Relaxed surfaces of Au2S3 (C2)

Miller indices refer to the conventional cell with roughly a = 12.0 Å, b = 5.4 Å, c = 9.9 Å, beta = 127.1°. A slab's termination, or an adsorbate's site, needn't be the most stable one. Unless it was free, the lattice is the bulk crystal's, which may come from another functional.

A (001) slab (8 Au and 12 S atoms), relaxed in r2SCAN+rVV10 with the first 10 atoms held:
20
Lattice="5.3756 0 0 -2.6878 5.9885 0 0 0 27.9388" pbc="T T F"
S 0.27 4.323 11.003
Au 1.654 2.501 11.661
S 1.516 5.691 11.99
Au -1.033 2.892 12.32
S 2.958 1.069 12.978
S -0.311 3.921 14.961
Au 1.052 5.753 15.593
S 0.948 2.547 15.916
Au -1.636 5.331 16.239
S -0.311 1.174 16.871
S 2.326 4.164 7.056
Au -1.695 5.953 7.763
S 3.558 2.811 8.084
Au 0.994 5.582 8.333
S 2.301 1.416 9.009
S 2.689 4.093 18.858
Au 4.076 2.255 19.471
S -1.45 5.39 19.957
Au 1.38 2.602 20.055
S 0.008 0.851 20.838
